SrCdNBr (R-3m)

This crystal was built from SrCaNI (R-3m; itself a constructed crystal) by replacing I by Br, then replacing Ca by Cd.

r2SCAN: meta-GGA DFT (our DFT code), gave the structure
HSE06: hybrid DFT (VASP), at the r2SCAN geometry
PBEsol: plane-wave DFT (our DFT code), relaxed for itself
PET-MAD-S 1.6+D3(BJ): machine-learned potential, relaxed for itself

Computing times, on virtual CPUs of a shared Intel Xeon server
Method | k-points | One run
r2SCAN (our DFT code) | 7×7×7 | 95 s on 1 CPU
PBEsol (our DFT code) | 7×7×7 | 59 s on 1 CPU
r2SCAN+D3(BJ) (our DFT code) | 7×7×7 | 40 s on 1 CPU
TASK (VASP) | 7×7×7 | not given
DD-PBE0 (VASP) | 4×4×4 | not given
HSE06 (VASP) | 4×4×4 | not given
PET-MAD-S 1.6+D3(BJ) | n/a | under 1 s on 1 CPU
One run is the wall time to compute the 8-atom cell from scratch, at fixed geometry with those k-points, plus any analysis of its bands, orbitals and charges, which differs between methods. One run of DD-PBE0 (VASP) leaves out the run for its permittivity.

The formation energy's elemental references include the Br2 molecule.

Property | r2SCAN | HSE06 | PBEsol | PET-MAD-S 1.6+D3(BJ)
Band gap (eV) | 1.44 | 1.99 | 1.09 | n/a
Formation energy (eV/atom) | −0.890 | n/a | −0.776 | −0.997
Volume per atom (Å³) | 21.15 | n/a | 20.47 | 20.75
Bulk modulus (GPa) | n/a | n/a | 63 | 65
Harmonic-mean electron mass (m_e) | 0.220 | n/a | 0.192 | n/a
Long-wavelength refractive index | 2.40 | n/a | n/a | n/a

In r2SCAN the gap is direct; the valence edge is mainly N p.

At 0 K, r2SCAN finds a vibration that is very soft or unstable, though local-orbital LDA in the program SIESTA finds no imaginary vibration at the zone centre.

The crystal is trigonal (R-3m). Its primitive cell in extended XYZ format, in Å:
8
Lattice="-3.788 0 0 1.894 -3.2805 0 1.894 1.0935 13.614" pbc="T T T"
N 0 0 10.429
N 0 -2.187 3.185
Cd -1.894 -1.094 2.114
Cd 1.894 -1.094 11.501
Sr 0 0 4.433
Sr 0 -2.187 9.181
Br 0 0 0
Br 1.894 -1.094 6.807

Sr has 3 Br at 3.23 and 3 N at 2.52 Å; Cd has 3 Br at 3.04 and 3 N at 2.44 Å.